Relaxed structures: F-43m BeS(110) on Im-3 IrAs3(110)

6 cells of BeS(110) on 2 of IrAs3(110), with [1-1-1] along [001]; the film is strained by +0.8% and +0.8% in the plane and −0.2% along its normal. The learned potential PET-MAD placed the film on the substrate, for up to three pairs of terminations. DFT then relaxed up to 6 Å on each side of the interface, with the rest of the substrate held and the rest of the film rigid, and the same atoms of each slab alone.

The interface (96 As, 66 Be, 32 Ir and 66 S atoms), relaxed in r2SCAN+rVV10:
260
Lattice="4.9031 6.9341 0 -9.8062 6.9341 0 0 0 56" pbc="T T F"
Ir -6.118 7.034 6.844
Ir 1.237 7.034 6.844
As -3.147 3.751 7.423
As -7.35 8.952 7.356
As 0.005 8.952 7.356
As -5.599 10.685 7.423
As -7.265 5.174 7.676
As 0.09 5.174 7.676
As -1.155 2.348 8.674
As -4.828 7.156 8.74
As 2.527 7.156 8.74
As -3.607 9.282 8.674
As -8.753 6.207 9.418
As -1.398 6.207 9.418
Ir 1.21 1.759 9.487
Ir -3.627 5.164 9.512
Ir -1.241 8.693 9.487
Ir -6.079 12.098 9.512
As -5.856 4.181 9.561
As 1.498 4.181 9.561
As -2.538 3.272 10.521
As -6.423 8.202 10.47
As 0.932 8.202 10.47
As -4.99 10.206 10.521
As 0.047 5.165 11.292
As -2.405 12.099 11.292
As 0.03 1.555 11.642
As -2.422 8.489 11.642
As -3.898 6.378 11.652
As 3.457 6.379 11.652
Ir -1.226 3.467 12.532
Ir -6.129 6.934 12.532
Ir 1.226 6.934 12.532
Ir -3.677 10.401 12.532
As -2.486 5.375 13.403
As -8.348 7.486 13.403
As -0.993 7.486 13.403
As -4.938 12.309 13.403
As -2.486 1.758 13.748
As -4.938 8.692 13.748
As 0.035 3.666 14.62
As -5.896 5.679 14.62
As 1.458 5.679 14.62
As -2.417 10.6 14.62
Ir 1.226 1.734 15.534
As -3.91 2.765 15.492
Ir -3.677 5.2 15.534
Ir 3.677 5.201 15.534
Ir -1.226 8.668 15.534
As -6.362 9.699 15.492
As -0.993 0.702 15.577
As -3.445 7.636 15.577
As -1.458 4.722 16.448
As -7.389 6.735 16.448
As -0.035 6.735 16.448
As -3.91 11.656 16.448
As -2.417 1.709 17.32
As -4.869 8.643 17.32
As 0.993 2.915 17.665
As -4.869 5.026 17.665
As 2.486 5.026 17.665
As -1.458 9.849 17.665
Ir -1.226 3.467 18.537
Ir -6.129 6.934 18.537
Ir 1.226 6.934 18.537
Ir -3.677 10.401 18.537
As -3.445 4.019 19.409
As -7.389 8.842 19.409
As -0.035 8.842 19.409
As -5.896 10.953 19.409
As -7.389 5.225 19.753
As -0.035 5.225 19.753
As -0.993 2.212 20.625
As -4.869 7.133 20.625
As 2.486 7.133 20.625
As -3.445 9.146 20.625
Ir 1.226 1.734 21.539
Ir -3.677 5.2 21.539
Ir 3.677 5.201 21.539
As -8.813 6.232 21.497
As -1.458 6.232 21.497
Ir -1.226 8.668 21.539
As -5.896 4.169 21.582
As 1.458 4.169 21.582
As -2.486 3.268 22.453
As -6.362 8.189 22.453
As 0.993 8.189 22.453
As -4.938 10.202 22.453
As -7.32 5.176 23.325
As 0.035 5.176 23.325
As 0.035 1.559 23.67
As -3.91 6.382 23.67
As 3.445 6.382 23.67
As -2.417 8.493 23.67
Ir -1.226 3.467 24.542
Ir -6.129 6.934 24.542
Ir 1.226 6.934 24.542
Ir -3.677 10.401 24.542
As -2.512 5.385 25.404
As -1.019 7.461 25.395
As -8.337 7.503 25.482
As -4.943 12.316 25.461
As -2.464 1.747 25.686
As -4.948 8.701 25.849
As 1.489 5.636 26.538
As 0.077 3.635 26.589
As -2.43 10.577 26.645
As -5.906 5.684 26.68
As 0.919 9.721 27.249
Ir -3.668 5.184 27.531
Ir -1.226 8.607 27.536
As -1.013 0.785 27.562
Ir 3.625 5.282 27.606
Ir -8.535 8.7 27.631
As -6.307 9.769 27.664
As -3.478 7.624 27.759
As -1.447 4.707 28.308
As 0.122 6.575 28.378
As -3.857 11.842 28.409
As -7.229 6.798 28.53
As 2.156 8.627 29.06
As -4.757 8.906 29.584
As 0.795 3.149 29.702
As 2.073 5.444 29.676
As -1.215 9.64 29.681
As -4.067 4.202 29.936
Ir -1.56 3.34 30.223
Ir -3.185 10.6 30.308
S 1.754 2.588 31.891
S -6.62 5.212 31.927
Be 1.966 6.824 31.864
S 0.008 7.456 31.855
S -1.583 1.627 31.966
Be -4.528 4.846 32.011
S -3.259 6.487 31.958
Be -5.953 9.16 31.953
S -4.964 10.956 31.994
Be -1.344 6.021 32.271
Be 0.345 1.22 32.378
Be -2.944 10.588 32.51
Be -2.076 2.819 33.649
S -4.079 3.43 33.59
Be 1.249 3.966 33.604
S -0.794 4.517 33.593
S 2.438 5.689 33.603
Be -0.349 8.604 33.589
Be -6.941 6.284 33.657
Be -3.644 7.454 33.698
S -5.691 7.996 33.66
Be -5.349 12.056 33.697
S -8.991 6.809 33.76
S -2.401 9.155 33.787
S 1.637 2.813 35.347
Be 0.39 1.098 35.426
S -1.646 1.657 35.376
Be -4.474 4.534 35.358
S -6.516 5.132 35.391
Be -1.205 5.704 35.377
S -3.246 6.262 35.399
Be 2.03 6.847 35.362
S 0.016 7.436 35.36
Be -6.12 9.164 35.371
Be -2.837 10.344 35.436
S -4.902 10.894 35.4
Be -2.035 2.812 37.093
S -4.077 3.384 37.093
Be 1.234 3.967 37.093
S -0.808 4.54 37.093
S 2.461 5.696 37.093
Be -6.938 6.279 37.093
S -8.98 6.851 37.093
Be -3.67 7.434 37.093
S -5.711 8.007 37.093
Be -0.401 8.59 37.093
S -2.443 9.163 37.093
Be -5.304 12.057 37.093
Be 0.416 1.078 38.809
S -1.625 1.651 38.809
S 1.643 2.807 38.809
Be -4.487 4.545 38.809
S -6.529 5.118 38.809
Be -1.218 5.701 38.809
S -3.26 6.274 38.809
Be 2.051 6.856 38.809
S 0.009 7.429 38.809
Be -6.121 9.168 38.809
Be -2.852 10.324 38.809
S -4.894 10.896 38.809
Be -2.035 2.812 40.526
S -4.077 3.384 40.526
Be 1.234 3.967 40.526
S -0.808 4.54 40.526
S 2.461 5.696 40.526
Be -6.938 6.279 40.526
S -8.98 6.851 40.526
Be -3.67 7.434 40.526
S -5.711 8.007 40.526
Be -0.401 8.59 40.526
S -2.443 9.163 40.526
Be -5.304 12.057 40.526
Be 0.416 1.078 42.242
S -1.625 1.651 42.242
S 1.643 2.807 42.242
Be -4.487 4.545 42.242
S -6.529 5.118 42.242
Be -1.218 5.701 42.242
S -3.26 6.274 42.242
Be 2.051 6.856 42.242
S 0.009 7.429 42.242
Be -6.121 9.168 42.242
Be -2.852 10.324 42.242
S -4.894 10.896 42.242
Be -2.035 2.812 43.958
S -4.077 3.384 43.958
Be 1.234 3.967 43.958
S -0.808 4.54 43.958
S 2.461 5.696 43.958
Be -6.938 6.279 43.958
S -8.98 6.851 43.958
Be -3.67 7.434 43.958
S -5.711 8.007 43.958
Be -0.401 8.59 43.958
S -2.443 9.163 43.958
Be -5.304 12.057 43.958
Be 0.415 1.083 45.646
Be -4.488 4.55 45.646
Be -1.219 5.706 45.646
Be 2.05 6.861 45.646
Be -6.122 9.173 45.646
Be -2.853 10.328 45.646
S -1.627 1.658 45.675
S 1.642 2.814 45.675
S -6.53 5.125 45.675
S -3.261 6.281 45.675
S 0.008 7.437 45.675
S -4.895 10.904 45.675
Be -2.035 2.814 47.423
S -4.075 3.383 47.372
Be 1.234 3.97 47.423
S -0.806 4.539 47.372
S 2.462 5.695 47.372
Be -6.938 6.281 47.423
S -8.978 6.85 47.372
Be -3.669 7.437 47.423
S -5.71 8.006 47.372
Be -0.401 8.592 47.423
S -2.441 9.162 47.372
Be -5.304 12.059 47.423
Be 0.304 1.403 48.677
Be -4.599 4.87 48.677
Be -1.331 6.026 48.677
Be 1.938 7.181 48.677
Be -6.234 9.493 48.677
Be -2.965 10.648 48.677
S -1.641 1.705 49.159
S 1.628 2.861 49.159
S -6.544 5.172 49.159
S -3.276 6.328 49.159
S -0.007 7.484 49.159
S -4.91 10.951 49.159

The strained slab of F-43m BeS(110) alone (66 Be and 66 S atoms), relaxed in r2SCAN+rVV10:
132
Lattice="4.9031 6.9341 0 -9.8062 6.9341 0 0 0 30.72" pbc="T T F"
S -1.767 1.732 6.718
S 1.502 2.887 6.718
S -6.67 5.199 6.718
S -3.401 6.354 6.718
S -0.133 7.51 6.718
S -5.036 10.977 6.718
Be 0.181 1.422 7.18
Be -4.722 4.889 7.18
Be -1.453 6.044 7.18
Be 1.816 7.2 7.18
Be -6.356 9.511 7.18
Be -3.088 10.667 7.18
Be -2.162 2.849 8.446
Be 1.107 4.005 8.446
Be -7.065 6.316 8.446
Be -3.796 7.472 8.446
Be -0.527 8.628 8.446
Be -5.43 12.095 8.446
S -4.202 3.421 8.505
S -0.934 4.577 8.505
S 2.335 5.732 8.505
S -9.106 6.888 8.505
S -5.837 8.044 8.505
S -2.568 9.199 8.505
Be 0.288 1.121 10.233
S -1.755 1.7 10.211
S 1.514 2.856 10.21
Be -4.615 4.588 10.233
S -6.658 5.167 10.211
Be -1.346 5.744 10.233
S -3.389 6.323 10.211
Be 1.923 6.9 10.233
S -0.12 7.478 10.211
Be -6.249 9.211 10.233
Be -2.981 10.367 10.233
S -5.024 10.945 10.211
Be -2.161 2.851 11.927
S -4.203 3.423 11.927
Be 1.108 4.006 11.927
S -0.934 4.579 11.927
S 2.335 5.735 11.927
Be -7.064 6.318 11.927
S -9.106 6.89 11.927
Be -3.795 7.474 11.927
S -5.837 8.046 11.927
Be -0.527 8.629 11.927
S -2.568 9.202 11.927
Be -5.43 12.096 11.927
Be 0.291 1.117 13.643
S -1.751 1.69 13.643
S 1.518 2.846 13.643
Be -4.612 4.584 13.643
S -6.654 5.157 13.643
Be -1.344 5.74 13.643
S -3.385 6.313 13.643
Be 1.925 6.896 13.643
S -0.117 7.468 13.643
Be -6.247 9.207 13.643
Be -2.978 10.363 13.643
S -5.02 10.935 13.643
Be -2.161 2.851 15.36
S -4.203 3.423 15.36
Be 1.108 4.006 15.36
S -0.934 4.579 15.36
S 2.335 5.735 15.36
Be -7.064 6.318 15.36
S -9.106 6.89 15.36
Be -3.795 7.474 15.36
S -5.837 8.046 15.36
Be -0.527 8.629 15.36
S -2.568 9.202 15.36
Be -5.43 12.096 15.36
Be 0.291 1.117 17.076
S -1.751 1.69 17.076
S 1.518 2.846 17.076
Be -4.612 4.584 17.076
S -6.654 5.157 17.076
Be -1.344 5.74 17.076
S -3.385 6.313 17.076
Be 1.925 6.896 17.076
S -0.117 7.468 17.076
Be -6.247 9.207 17.076
Be -2.978 10.363 17.076
S -5.02 10.935 17.076
Be -2.161 2.851 18.792
S -4.203 3.423 18.792
Be 1.108 4.006 18.792
S -0.934 4.579 18.792
S 2.335 5.735 18.792
Be -7.064 6.318 18.792
S -9.106 6.89 18.792
Be -3.795 7.474 18.792
S -5.837 8.046 18.792
Be -0.527 8.629 18.792
S -2.568 9.202 18.792
Be -5.43 12.096 18.792
Be 0.29 1.122 20.48
S -1.753 1.697 20.509
S 1.516 2.853 20.509
Be -4.614 4.589 20.48
S -6.656 5.164 20.509
Be -1.345 5.745 20.48
S -3.387 6.32 20.509
Be 1.924 6.901 20.48
S -0.118 7.476 20.509
Be -6.248 9.212 20.48
Be -2.979 10.368 20.48
S -5.021 10.943 20.509
S -4.201 3.422 22.206
S -0.932 4.578 22.206
S 2.337 5.734 22.206
S -9.104 6.889 22.206
S -5.835 8.045 22.206
S -2.567 9.201 22.206
Be -2.161 2.853 22.257
Be 1.108 4.009 22.257
Be -7.064 6.32 22.257
Be -3.795 7.476 22.257
Be -0.526 8.632 22.257
Be -5.429 12.099 22.257
Be 0.178 1.442 23.511
Be -4.725 4.909 23.511
Be -1.457 6.065 23.511
Be 1.812 7.221 23.511
Be -6.36 9.532 23.511
Be -3.091 10.688 23.511
S -1.767 1.744 23.993
S 1.502 2.9 23.993
S -6.67 5.211 23.993
S -3.401 6.367 23.993
S -0.133 7.523 23.993
S -5.036 10.99 23.993

The interface (96 As, 66 Be, 32 Ir and 66 S atoms), relaxed in r2SCAN+rVV10:
260
Lattice="4.9031 6.9341 0 -9.8062 6.9341 0 0 0 56" pbc="T T F"
As 1.724 3.835 6.738
Ir -3.674 5.108 6.672
As -0.727 10.769 6.738
Ir -6.125 12.042 6.672
As -2.595 3.237 7.497
As -6.649 8.445 7.454
As 0.706 8.445 7.454
As -5.046 10.171 7.497
As -7 4.961 8.335
As 0.355 4.961 8.335
As 0.091 1.532 8.435
As -2.361 8.466 8.435
As -3.924 6.472 8.566
As 3.431 6.472 8.566
Ir -1.178 3.449 9.445
Ir -6.157 6.96 9.43
Ir 1.198 6.96 9.43
Ir -3.63 10.383 9.445
As -2.471 5.376 10.288
As -8.397 7.486 10.267
As -1.043 7.486 10.267
As -4.922 12.31 10.288
As -2.477 1.761 10.643
As -4.929 8.695 10.643
As 0.047 3.671 11.528
As -5.899 5.69 11.517
As 1.456 5.69 11.517
As -2.405 10.605 11.528
Ir 1.226 1.734 12.415
As -3.91 2.765 12.373
Ir -3.677 5.2 12.415
Ir 3.677 5.201 12.415
Ir -1.226 8.668 12.415
As -6.362 9.699 12.373
As -0.993 0.702 12.458
As -3.445 7.636 12.458
As -1.458 4.722 13.33
As -7.389 6.735 13.33
As -0.035 6.735 13.33
As -3.91 11.656 13.33
As -2.417 1.709 14.201
As -4.869 8.643 14.201
As 0.993 2.915 14.546
As -4.869 5.026 14.546
As 2.486 5.026 14.546
As -1.458 9.849 14.546
Ir -1.226 3.467 15.418
Ir -6.129 6.934 15.418
Ir 1.226 6.934 15.418
Ir -3.677 10.401 15.418
As -3.445 4.019 16.29
As -7.389 8.842 16.29
As -0.035 8.842 16.29
As -5.896 10.953 16.29
As -7.389 5.225 16.634
As -0.035 5.225 16.634
As -0.993 2.212 17.506
As -4.869 7.133 17.506
As 2.486 7.133 17.506
As -3.445 9.146 17.506
Ir 1.226 1.734 18.42
Ir -3.677 5.2 18.42
Ir 3.677 5.201 18.42
As -8.813 6.232 18.378
As -1.458 6.232 18.378
Ir -1.226 8.668 18.42
As -5.896 4.169 18.463
As 1.458 4.169 18.463
As -2.486 3.268 19.335
As -6.362 8.189 19.335
As 0.993 8.189 19.335
As -4.938 10.202 19.335
As -7.32 5.176 20.206
As 0.035 5.176 20.206
As 0.035 1.559 20.551
As -3.91 6.382 20.551
As 3.445 6.382 20.551
As -2.417 8.493 20.551
Ir -1.226 3.467 21.423
Ir -6.129 6.934 21.423
Ir 1.226 6.934 21.423
Ir -3.677 10.401 21.423
As -2.486 5.375 22.295
As -8.348 7.486 22.295
As -0.993 7.486 22.295
As -4.938 12.309 22.295
As -2.486 1.758 22.639
As -4.938 8.692 22.639
As 0.035 3.666 23.511
As -5.896 5.679 23.511
As 1.458 5.679 23.511
As -2.417 10.6 23.511
Ir 1.226 1.734 24.425
As -3.91 2.765 24.383
Ir -3.677 5.2 24.425
Ir 3.677 5.201 24.425
Ir -1.226 8.668 24.425
As -6.362 9.699 24.383
As -0.993 0.702 24.468
As -3.445 7.636 24.468
As -1.466 4.689 25.325
As -0.056 6.714 25.322
As -7.347 6.762 25.331
As -3.899 11.701 25.296
As 2.442 8.597 26.188
As -4.843 8.721 26.222
As -1.473 9.894 26.524
As 1.03 2.873 26.607
As -4.81 5.008 26.601
As 2.492 4.967 26.589
Ir -1.239 3.39 27.397
Ir 1.149 6.868 27.429
Ir -3.666 10.529 27.396
Ir -6.05 6.992 27.452
As -0.063 8.854 28.231
As -3.461 3.949 28.422
As -7.557 5.466 28.427
As -5.907 11.07 28.443
As -0.422 5.37 28.491
As -7.359 8.889 28.482
As -0.996 1.755 29.185
As -4.477 7.243 29.34
As 2.586 6.798 29.479
As -3.281 9.391 29.576
As -2.175 6.361 29.863
Ir -1.168 8.525 30.251
Ir 0.999 1.452 30.404
As -3.736 12.972 30.378
S -5.674 4.287 31.962
S -0.624 4.253 32.01
S -5.798 7.751 31.973
S -5.749 11.208 32.014
Be -6.912 5.974 32.103
Be 3.101 6.085 32.085
S -0.597 0.911 32.188
Be -1.848 5.909 32.16
S -0.798 7.707 32.341
Be -6.794 9.5 32.324
Be -1.886 9.564 32.308
Be -1.661 2.62 32.469
Be -4.513 4.319 33.7
S -3.266 6.014 33.714
S 1.734 6.076 33.724
Be -4.504 7.748 33.69
Be -4.533 11.239 33.74
S -3.214 2.606 33.783
Be 0.489 4.33 33.763
S -8.143 5.996 33.814
S -3.31 9.502 33.771
Be 0.537 0.821 33.912
S 1.683 2.581 33.874
Be 0.548 7.795 33.891
S -0.783 0.849 35.534
Be -1.981 2.605 35.524
S -5.679 4.287 35.485
S -0.762 4.335 35.489
Be -6.895 6.014 35.505
Be -2.023 6.042 35.471
Be 2.914 6.037 35.499
S -5.672 7.753 35.482
S -0.778 7.775 35.528
Be -6.864 9.504 35.545
Be -2.021 9.507 35.491
S -5.682 11.246 35.514
Be 0.455 0.841 37.214
S -3.228 2.574 37.214
S 1.676 2.574 37.214
Be -4.448 4.308 37.214
Be 0.455 4.308 37.214
S -8.131 6.041 37.214
S -3.228 6.041 37.214
S 1.676 6.041 37.214
Be -4.448 7.775 37.214
Be 0.455 7.776 37.214
S -3.228 9.508 37.214
Be -4.448 11.242 37.214
S -0.776 0.841 38.93
Be -1.997 2.575 38.93
S -5.679 4.308 38.93
S -0.776 4.308 38.93
Be -6.9 6.042 38.93
Be -1.997 6.042 38.93
Be 2.907 6.042 38.93
S -5.679 7.775 38.93
S -0.776 7.775 38.93
Be -6.9 9.509 38.93
Be -1.997 9.509 38.93
S -5.679 11.242 38.93
Be 0.455 0.841 40.647
S -3.228 2.574 40.647
S 1.676 2.574 40.647
Be -4.448 4.308 40.647
Be 0.455 4.308 40.647
S -8.131 6.041 40.647
S -3.228 6.041 40.647
S 1.676 6.041 40.647
Be -4.448 7.775 40.647
Be 0.455 7.776 40.647
S -3.228 9.508 40.647
Be -4.448 11.242 40.647
S -0.776 0.841 42.363
Be -1.997 2.575 42.363
S -5.679 4.308 42.363
S -0.776 4.308 42.363
Be -6.9 6.042 42.363
Be -1.997 6.042 42.363
Be 2.907 6.042 42.363
S -5.679 7.775 42.363
S -0.776 7.775 42.363
Be -6.9 9.509 42.363
Be -1.997 9.509 42.363
S -5.679 11.242 42.363
Be 0.455 0.841 44.079
S -3.228 2.574 44.079
S 1.676 2.574 44.079
Be -4.448 4.308 44.079
Be 0.455 4.308 44.079
S -8.131 6.041 44.079
S -3.228 6.041 44.079
S 1.676 6.041 44.079
Be -4.448 7.775 44.079
Be 0.455 7.776 44.079
S -3.228 9.508 44.079
Be -4.448 11.242 44.079
S -0.769 0.842 45.796
Be -1.992 2.576 45.767
S -5.672 4.309 45.796
S -0.769 4.309 45.796
Be -6.895 6.043 45.767
Be -1.992 6.043 45.767
Be 2.912 6.043 45.767
S -5.672 7.776 45.796
S -0.769 7.776 45.796
Be -6.895 9.51 45.767
Be -1.992 9.51 45.767
S -5.672 11.243 45.796
Be 0.457 0.842 47.544
S -3.229 2.576 47.493
S 1.674 2.576 47.493
Be -4.446 4.309 47.544
Be 0.457 4.309 47.544
S -8.132 6.043 47.493
S -3.229 6.043 47.493
S 1.674 6.043 47.493
Be -4.446 7.777 47.544
Be 0.457 7.777 47.544
S -3.229 9.51 47.493
Be -4.446 11.243 47.544
Be -1.653 2.577 48.798
Be -6.556 6.044 48.798
Be -1.653 6.044 48.798
Be 3.251 6.044 48.798
Be -6.556 9.511 48.798
Be -1.652 9.511 48.798
S -0.719 0.844 49.28
S -5.622 4.311 49.28
S -0.719 4.311 49.28
S -5.622 7.778 49.28
S -0.719 7.778 49.28
S -5.622 11.245 49.28
